Relaxed structures from a DFT study of Ta(N(CH3)2)5 adsorbed on Al-terminated Al3Ta(110)

They can include metastable forms and reference structures, such as a clean host or a free molecule. Learned potentials proposed many of the starting structures, and made any amorphous part.

A slab (Al88C10H30N5Ta25), relaxed in rev-vdW-DF2 with the first 64 atoms held:
158
Lattice="13.8361 0 0 -3.2695 13.4442 0 0 0 30" pbc="T T F"
Al 2.39 0.84 6
Al 9.308 0.84 6
Al 0.252 2.521 6
Al 7.17 2.521 6
Al 5.032 4.201 6
Al 11.95 4.201 6
Al 2.893 5.882 6
Al 9.811 5.882 6
Al 0.755 7.562 6
Al 7.673 7.562 6
Al -1.383 9.243 6
Al 5.535 9.243 6
Al 3.397 10.923 6
Al 10.315 10.923 6
Al 1.259 12.604 6
Al 8.177 12.604 6
Al 0 0 7.36
Ta 6.918 0 7.36
Al 4.78 1.681 7.36
Ta 11.698 1.681 7.36
Ta 2.642 3.361 7.36
Al 9.56 3.361 7.36
Al 0.503 5.042 7.36
Ta 7.421 5.042 7.36
Ta -1.635 6.722 7.36
Al 5.283 6.722 7.36
Ta 3.145 8.403 7.36
Al 10.063 8.403 7.36
Al 1.007 10.083 7.36
Ta 7.925 10.083 7.36
Ta -1.131 11.764 7.36
Al 5.787 11.764 7.36
Al 2.39 0.84 8.72
Al 9.308 0.84 8.72
Al 0.252 2.521 8.72
Al 7.17 2.521 8.72
Al 5.032 4.201 8.72
Al 11.95 4.201 8.72
Al 2.893 5.882 8.72
Al 9.811 5.882 8.72
Al 0.755 7.562 8.72
Al 7.673 7.562 8.72
Al -1.383 9.243 8.72
Al 5.535 9.243 8.72
Al 3.397 10.923 8.72
Al 10.315 10.923 8.72
Al 1.259 12.604 8.72
Al 8.177 12.604 8.72
Ta 0 0 10.079
Al 6.918 0 10.079
Ta 4.78 1.681 10.079
Al 11.698 1.681 10.079
Al 2.642 3.361 10.079
Ta 9.56 3.361 10.079
Ta 0.503 5.042 10.079
Al 7.421 5.042 10.079
Al -1.635 6.722 10.079
Ta 5.283 6.722 10.079
Al 3.145 8.403 10.079
Ta 10.063 8.403 10.079
Ta 1.007 10.083 10.079
Al 7.925 10.083 10.079
Al -1.131 11.764 10.079
Ta 5.787 11.764 10.079
Al 2.39 0.84 11.41
Al 9.308 0.84 11.405
Al 0.252 2.521 11.411
Al 7.17 2.521 11.414
Al 5.032 4.202 11.413
Al 11.95 4.202 11.415
Al 2.893 5.882 11.412
Al 9.811 5.882 11.416
Al 0.755 7.562 11.413
Al 7.673 7.562 11.415
Al -1.384 9.243 11.414
Al 5.535 9.242 11.411
Al 3.397 10.924 11.41
Al 10.315 10.924 11.406
Al 1.259 12.604 11.414
Al 8.177 12.604 11.421
Ta 6.919 0 12.793
Ta 11.698 1.68 12.787
Ta 2.642 3.361 12.794
Ta 7.421 5.041 12.796
Ta -1.635 6.723 12.796
Ta 3.145 8.402 12.794
Ta 7.925 10.083 12.787
Ta -1.132 11.763 12.792
Al 13.834 0 13.001
Al 4.781 1.68 13.001
Al 9.561 3.361 13.004
Al 0.503 5.042 13.004
Al 5.284 6.722 13.004
Al 10.062 8.402 13.004
Al 1.006 10.083 13.002
Al 5.789 11.764 13.001
Al 2.391 0.841 14.047
Al 9.312 0.839 14.04
Al 0.25 2.521 14.048
Al 5.536 9.243 14.049
Al 3.397 10.923 14.048
Al 10.311 10.924 14.04
Al 7.17 2.519 14.053
Al 5.032 4.201 14.053
Al 11.949 4.199 14.056
Al 2.893 5.882 14.052
Al 9.812 5.882 14.06
Al 0.755 7.563 14.053
Al 7.674 7.565 14.057
Al -1.383 9.245 14.052
Al 1.259 12.604 14.055
Al 8.177 12.604 14.071
H 13.301 0.482 16.422
H 10.311 2.183 16.436
H 9.373 9.572 16.441
H 6.387 11.259 16.431
H 5.04 12.428 16.519
H -2.455 12.76 16.52
C 0.233 0.069 17.095
H 9.281 0.888 17.12
H 10.406 10.866 17.122
C 5.62 11.678 17.101
H 12.454 2.636 17.296
H 7.237 9.114 17.315
H 0.946 0.883 17.351
C 10.008 1.668 17.374
C 9.679 10.087 17.378
H 4.905 10.868 17.363
H 9.497 2.43 17.998
H 10.191 9.324 18
N 11.165 1.111 18.06
N 8.525 10.645 18.068
C 12.122 2.195 18.261
C 7.57 9.561 18.276
N 6.223 12.255 18.283
N 10.197 12.945 18.281
H 7.835 0.102 18.67
H -1.982 11.654 18.675
Ta 8.21 12.601 18.651
H 13.007 1.85 18.809
H 11.65 3.017 18.835
H 6.686 9.908 18.825
H 8.044 8.743 18.855
C -2.608 12.426 19.169
C 5.192 12.778 19.168
H 4.507 11.967 19.49
H -1.921 13.239 19.485
H 10.786 11.978 20.07
H 5.634 13.233 20.065
N 8.209 12.608 20.631
H 11.673 1.26 20.809
H 8.013 10.514 20.824
C 11.598 0.366 21.441
C 8.088 11.412 21.449
H 12.497 0.32 22.087
H 10.719 0.485 22.105
H 8.967 11.296 22.114
H 7.19 11.464 22.095

A slab (Al88C10H30N5Ta25), relaxed in rev-vdW-DF2 with the first 64 atoms held:
158
Lattice="13.8361 0 0 -3.2695 13.4442 0 0 0 30" pbc="T T F"
Al 2.39 0.84 6
Al 9.308 0.84 6
Al 0.252 2.521 6
Al 7.17 2.521 6
Al 5.032 4.201 6
Al 11.95 4.201 6
Al 2.893 5.882 6
Al 9.811 5.882 6
Al 0.755 7.562 6
Al 7.673 7.562 6
Al -1.383 9.243 6
Al 5.535 9.243 6
Al 3.397 10.923 6
Al 10.315 10.923 6
Al 1.259 12.604 6
Al 8.177 12.604 6
Al 0 0 7.36
Ta 6.918 0 7.36
Al 4.78 1.681 7.36
Ta 11.698 1.681 7.36
Ta 2.642 3.361 7.36
Al 9.56 3.361 7.36
Al 0.503 5.042 7.36
Ta 7.421 5.042 7.36
Ta -1.635 6.722 7.36
Al 5.283 6.722 7.36
Ta 3.145 8.403 7.36
Al 10.063 8.403 7.36
Al 1.007 10.083 7.36
Ta 7.925 10.083 7.36
Ta -1.131 11.764 7.36
Al 5.787 11.764 7.36
Al 2.39 0.84 8.72
Al 9.308 0.84 8.72
Al 0.252 2.521 8.72
Al 7.17 2.521 8.72
Al 5.032 4.201 8.72
Al 11.95 4.201 8.72
Al 2.893 5.882 8.72
Al 9.811 5.882 8.72
Al 0.755 7.562 8.72
Al 7.673 7.562 8.72
Al -1.383 9.243 8.72
Al 5.535 9.243 8.72
Al 3.397 10.923 8.72
Al 10.315 10.923 8.72
Al 1.259 12.604 8.72
Al 8.177 12.604 8.72
Ta 0 0 10.079
Al 6.918 0 10.079
Ta 4.78 1.681 10.079
Al 11.698 1.681 10.079
Al 2.642 3.361 10.079
Ta 9.56 3.361 10.079
Ta 0.503 5.042 10.079
Al 7.421 5.042 10.079
Al -1.635 6.722 10.079
Ta 5.283 6.722 10.079
Al 3.145 8.403 10.079
Ta 10.063 8.403 10.079
Ta 1.007 10.083 10.079
Al 7.925 10.083 10.079
Al -1.131 11.764 10.079
Ta 5.787 11.764 10.079
Al 2.39 0.84 11.416
Al 9.308 0.84 11.421
Al 0.252 2.521 11.414
Al 7.17 2.521 11.404
Al 5.031 4.201 11.413
Al 11.95 4.201 11.412
Al 2.893 5.881 11.413
Al 9.811 5.882 11.41
Al 0.755 7.562 11.413
Al 7.673 7.562 11.414
Al -1.383 9.243 11.413
Al 5.535 9.243 11.41
Al 3.396 10.923 11.411
Al 10.315 10.924 11.414
Al 1.258 12.604 11.414
Al 8.176 12.604 11.406
Ta 6.918 0 12.786
Ta 11.697 1.681 12.788
Ta 2.642 3.361 12.796
Ta 7.421 5.041 12.792
Ta -1.635 6.722 12.794
Ta 3.145 8.402 12.794
Ta 7.925 10.084 12.793
Ta -1.132 11.763 12.796
Al 0 0.001 13.005
Al 4.78 1.679 13.003
Al 9.56 3.359 13
Al 0.503 5.041 13.004
Al 5.283 6.721 13.001
Al 10.063 8.403 13.002
Al 1.006 10.083 13.003
Al 5.786 11.766 13
Al 7.171 2.517 14.037
Al 9.812 5.882 14.048
Al 5.534 9.242 14.047
Al 3.396 10.924 14.047
Al 8.174 12.607 14.041
Al 2.39 0.84 14.06
Al 9.307 0.841 14.071
Al 0.25 2.52 14.056
Al 5.034 4.201 14.052
Al 11.949 4.199 14.051
Al 2.894 5.882 14.053
Al 0.755 7.562 14.052
Al 7.673 7.562 14.055
Al -1.384 9.243 14.053
Al 10.312 10.924 14.054
Al 1.261 12.605 14.056
H 5.965 1.188 16.393
H 9.994 2.983 16.43
H 5.123 12.191 16.406
H 12.428 0.539 16.465
H 8.507 3.968 16.513
H 6.606 11.201 16.515
H 6.932 2.522 17.092
C 9.381 3.607 17.098
C 5.72 11.561 17.084
H 8.175 12.646 17.133
C 6.371 1.613 17.336
H 12.285 2.725 17.328
H 5.124 10.657 17.337
H 2.815 12.444 17.252
C 11.999 0.11 17.395
H 9.969 4.513 17.366
N 7.208 0.643 18.029
H 5.495 1.902 17.953
H 9.59 13.264 18.033
N 11.145 1.077 18.071
C 3.144 12.878 18.22
C 11.933 2.287 18.286
N 8.979 2.868 18.275
N 6.1 12.295 18.272
Ta 9.17 0.859 18.638
H 7.287 4.118 18.654
H 7.782 11.043 18.682
H 11.357 3.047 18.828
H 3.706 12.114 18.771
H 2.222 13.115 18.787
H 12.842 2.048 18.875
C 8.192 3.72 19.157
C 6.866 11.44 19.167
H 8.787 4.597 19.484
H 6.263 10.561 19.478
H 7.867 3.17 20.051
H 7.172 11.985 20.07
N 9.147 0.855 20.618
H 7.183 0.093 20.775
H 11.106 1.616 20.827
C 8.015 0.409 21.416
C 10.258 1.298 21.446
H 10.603 0.484 22.113
H 7.653 1.221 22.077
H 9.957 2.148 22.089
H 5.031 13.001 22.064

A slab (Al88C10H30N5Ta25), relaxed in rev-vdW-DF2 with the first 64 atoms held:
158
Lattice="13.8361 0 0 -3.2695 13.4442 0 0 0 30" pbc="T T F"
Al 2.39 0.84 6
Al 9.308 0.84 6
Al 0.252 2.521 6
Al 7.17 2.521 6
Al 5.032 4.201 6
Al 11.95 4.201 6
Al 2.893 5.882 6
Al 9.811 5.882 6
Al 0.755 7.562 6
Al 7.673 7.562 6
Al -1.383 9.243 6
Al 5.535 9.243 6
Al 3.397 10.923 6
Al 10.315 10.923 6
Al 1.259 12.604 6
Al 8.177 12.604 6
Al 0 0 7.36
Ta 6.918 0 7.36
Al 4.78 1.681 7.36
Ta 11.698 1.681 7.36
Ta 2.642 3.361 7.36
Al 9.56 3.361 7.36
Al 0.503 5.042 7.36
Ta 7.421 5.042 7.36
Ta -1.635 6.722 7.36
Al 5.283 6.722 7.36
Ta 3.145 8.403 7.36
Al 10.063 8.403 7.36
Al 1.007 10.083 7.36
Ta 7.925 10.083 7.36
Ta -1.131 11.764 7.36
Al 5.787 11.764 7.36
Al 2.39 0.84 8.72
Al 9.308 0.84 8.72
Al 0.252 2.521 8.72
Al 7.17 2.521 8.72
Al 5.032 4.201 8.72
Al 11.95 4.201 8.72
Al 2.893 5.882 8.72
Al 9.811 5.882 8.72
Al 0.755 7.562 8.72
Al 7.673 7.562 8.72
Al -1.383 9.243 8.72
Al 5.535 9.243 8.72
Al 3.397 10.923 8.72
Al 10.315 10.923 8.72
Al 1.259 12.604 8.72
Al 8.177 12.604 8.72
Ta 0 0 10.079
Al 6.918 0 10.079
Ta 4.78 1.681 10.079
Al 11.698 1.681 10.079
Al 2.642 3.361 10.079
Ta 9.56 3.361 10.079
Ta 0.503 5.042 10.079
Al 7.421 5.042 10.079
Al -1.635 6.722 10.079
Ta 5.283 6.722 10.079
Al 3.145 8.403 10.079
Ta 10.063 8.403 10.079
Ta 1.007 10.083 10.079
Al 7.925 10.083 10.079
Al -1.131 11.764 10.079
Ta 5.787 11.764 10.079
Al 2.39 0.84 11.413
Al 9.308 0.841 11.413
Al 0.251 2.521 11.412
Al 7.17 2.521 11.415
Al 5.032 4.201 11.41
Al 11.949 4.202 11.413
Al 2.893 5.882 11.412
Al 9.811 5.882 11.415
Al 0.755 7.562 11.414
Al 7.673 7.562 11.409
Al -1.383 9.243 11.414
Al 5.535 9.243 11.417
Al 3.397 10.923 11.413
Al 10.315 10.924 11.41
Al 1.259 12.604 11.414
Al 8.177 12.605 11.41
Ta 6.918 0 12.795
Ta 11.697 1.681 12.796
Ta 2.642 3.362 12.794
Ta 7.422 5.042 12.79
Ta -1.636 6.722 12.794
Ta 3.144 8.403 12.788
Ta 7.927 10.085 12.78
Ta -1.13 11.764 12.795
Al 0.001 0.001 13.003
Al 4.78 1.68 13.003
Al 9.559 3.363 13.004
Al 0.502 5.041 13.002
Al 5.283 6.724 13.004
Al 10.063 8.404 12.998
Al 1.007 10.082 13.005
Al 5.789 11.762 13.003
Al 5.031 4.203 14.049
Al 2.89 5.882 14.05
Al 7.672 7.573 14.047
Al 10.313 10.922 14.047
Al 8.177 12.6 14.048
Al 2.391 0.841 14.053
Al 9.307 0.84 14.053
Al 0.251 2.521 14.053
Al 7.169 2.525 14.056
Al 11.948 4.203 14.054
Al 9.808 5.886 14.059
Al 0.754 7.561 14.053
Al -1.386 9.242 14.056
Al 5.54 9.243 14.063
Al 3.4 10.923 14.053
Al 1.26 12.604 14.055
H 9.622 8.458 16.24
H 3.186 8.737 16.432
H 6.952 6.261 16.489
H 5.886 10.992 16.505
H 5.313 5.575 16.607
H 7.515 11.71 16.575
H 8.805 9.909 16.873
H 4.047 7.298 17.014
C 6.244 5.79 17.184
H 9.267 6.331 17.177
C 9.275 8.964 17.168
C 6.612 11.463 17.183
C 3.594 8.242 17.335
H 3.611 10.881 17.31
H 6.658 4.802 17.479
H 6.198 12.434 17.528
H 10.185 9.185 17.763
N 8.354 8.117 17.914
H 2.73 8.016 17.994
N 4.559 9.098 18.015
C 9.009 6.834 18.136
N 5.985 6.633 18.328
C 3.916 10.384 18.258
N 6.942 10.594 18.289
Ta 6.473 8.612 18.601
H 8.84 11.516 18.613
H 8.377 6.155 18.721
H 9.965 6.982 18.677
H 4.108 5.71 18.756
H 2.987 10.238 18.845
H 4.573 11.067 18.808
C 5.072 5.96 19.244
C 7.909 11.256 19.157
H 5.51 5.005 19.597
H 7.493 12.205 19.552
H 8.182 10.616 20.007
H 4.855 6.588 20.118
N 6.523 8.619 20.58
H 8.23 7.383 20.717
H 4.825 9.855 20.8
C 7.52 7.912 21.365
C 5.572 9.336 21.413
H 7.044 7.169 22.035
H 8.094 8.613 22.003
H 6.086 10.088 22.044
H 5.038 8.642 22.093

A slab (Al88C10H30N5Ta25), relaxed in rev-vdW-DF2 with the first 64 atoms held:
158
Lattice="13.8361 0 0 -3.2695 13.4442 0 0 0 30" pbc="T T F"
Al 2.39 0.84 6
Al 9.308 0.84 6
Al 0.252 2.521 6
Al 7.17 2.521 6
Al 5.032 4.201 6
Al 11.95 4.201 6
Al 2.893 5.882 6
Al 9.811 5.882 6
Al 0.755 7.562 6
Al 7.673 7.562 6
Al -1.383 9.243 6
Al 5.535 9.243 6
Al 3.397 10.923 6
Al 10.315 10.923 6
Al 1.259 12.604 6
Al 8.177 12.604 6
Al 0 0 7.36
Ta 6.918 0 7.36
Al 4.78 1.681 7.36
Ta 11.698 1.681 7.36
Ta 2.642 3.361 7.36
Al 9.56 3.361 7.36
Al 0.503 5.042 7.36
Ta 7.421 5.042 7.36
Ta -1.635 6.722 7.36
Al 5.283 6.722 7.36
Ta 3.145 8.403 7.36
Al 10.063 8.403 7.36
Al 1.007 10.083 7.36
Ta 7.925 10.083 7.36
Ta -1.131 11.764 7.36
Al 5.787 11.764 7.36
Al 2.39 0.84 8.72
Al 9.308 0.84 8.72
Al 0.252 2.521 8.72
Al 7.17 2.521 8.72
Al 5.032 4.201 8.72
Al 11.95 4.201 8.72
Al 2.893 5.882 8.72
Al 9.811 5.882 8.72
Al 0.755 7.562 8.72
Al 7.673 7.562 8.72
Al -1.383 9.243 8.72
Al 5.535 9.243 8.72
Al 3.397 10.923 8.72
Al 10.315 10.923 8.72
Al 1.259 12.604 8.72
Al 8.177 12.604 8.72
Ta 0 0 10.079
Al 6.918 0 10.079
Ta 4.78 1.681 10.079
Al 11.698 1.681 10.079
Al 2.642 3.361 10.079
Ta 9.56 3.361 10.079
Ta 0.503 5.042 10.079
Al 7.421 5.042 10.079
Al -1.635 6.722 10.079
Ta 5.283 6.722 10.079
Al 3.145 8.403 10.079
Ta 10.063 8.403 10.079
Ta 1.007 10.083 10.079
Al 7.925 10.083 10.079
Al -1.131 11.764 10.079
Ta 5.787 11.764 10.079
Al 2.39 0.84 11.405
Al 9.308 0.84 11.414
Al 0.252 2.521 11.418
Al 7.17 2.521 11.415
Al 5.031 4.201 11.414
Al 11.95 4.202 11.405
Al 2.893 5.882 11.414
Al 9.811 5.882 11.414
Al 0.755 7.563 11.41
Al 7.673 7.562 11.413
Al -1.383 9.243 11.414
Al 5.535 9.243 11.413
Al 3.397 10.924 11.413
Al 10.314 10.923 11.41
Al 1.259 12.604 11.414
Al 8.176 12.604 11.414
Ta 6.918 0 12.796
Ta 11.699 1.681 12.79
Ta 2.64 3.361 12.79
Ta 7.422 5.042 12.796
Ta -1.636 6.722 12.791
Ta 3.144 8.402 12.795
Ta 7.925 10.083 12.795
Ta -1.131 11.764 12.791
Al 0 0 12.997
Al 4.78 1.681 13.005
Al 9.56 3.36 13.005
Al 0.504 5.042 12.998
Al 5.283 6.722 13.004
Al 10.063 8.402 13.001
Al 1.006 10.083 13.001
Al 5.787 11.764 13.004
Al 2.389 0.839 14.039
Al 11.95 4.202 14.039
Al 0.754 7.563 14.048
Al 10.316 10.923 14.047
Al 9.309 0.84 14.055
Al 0.251 2.521 14.062
Al 7.17 2.521 14.058
Al 5.03 4.201 14.055
Al 2.893 5.88 14.056
Al 9.813 5.884 14.053
Al 7.674 7.563 14.053
Al -1.383 9.243 14.055
Al 5.535 9.243 14.053
Al 3.396 10.923 14.053
Al 1.256 12.602 14.053
Al 8.177 12.607 14.056
H 0.512 5.396 16.18
H 10.542 13.095 16.156
H 11.675 2.003 16.62
H 2.635 3.041 16.638
H 3.301 1.389 16.696
H 11.011 3.655 16.685
H 1.475 0.228 16.932
H -0.996 4.81 16.935
C -2.783 13.247 17.133
C -0.01 5.236 17.15
C 3.08 2.296 17.31
C 11.227 2.744 17.295
H 2.593 5.248 17.338
H 8.447 13.237 17.294
H 10.236 2.369 17.63
H -0.155 6.242 17.597
H -2.645 12.237 17.574
H 4.068 2.669 17.655
N 13.536 0.659 18.005
N 0.768 4.374 18.025
C 12.255 0.006 18.244
C 2.047 5.026 18.281
N 2.203 1.99 18.417
N 12.098 3.04 18.409
H 2.999 0.029 18.705
Ta 0.232 2.514 18.708
H 11.305 5 18.708
H 9.145 12.473 18.741
H 1.882 5.999 18.785
H 11.601 0.619 18.875
H 2.695 4.408 18.913
C 2.809 0.969 19.264
C 11.488 4.056 19.26
H 10.505 3.708 19.638
H 3.788 1.315 19.652
H 2.162 0.728 20.118
H 12.13 4.287 20.121
N 0.225 2.504 20.69
H 12.618 0.971 20.854
H 1.666 4.036 20.881
C 13.226 1.625 21.491
C 1.053 3.375 21.507
H 12.542 2.208 22.139
H 0.008 0.984 22.15
H 1.732 2.786 22.154
H 0.431 4.01 22.168
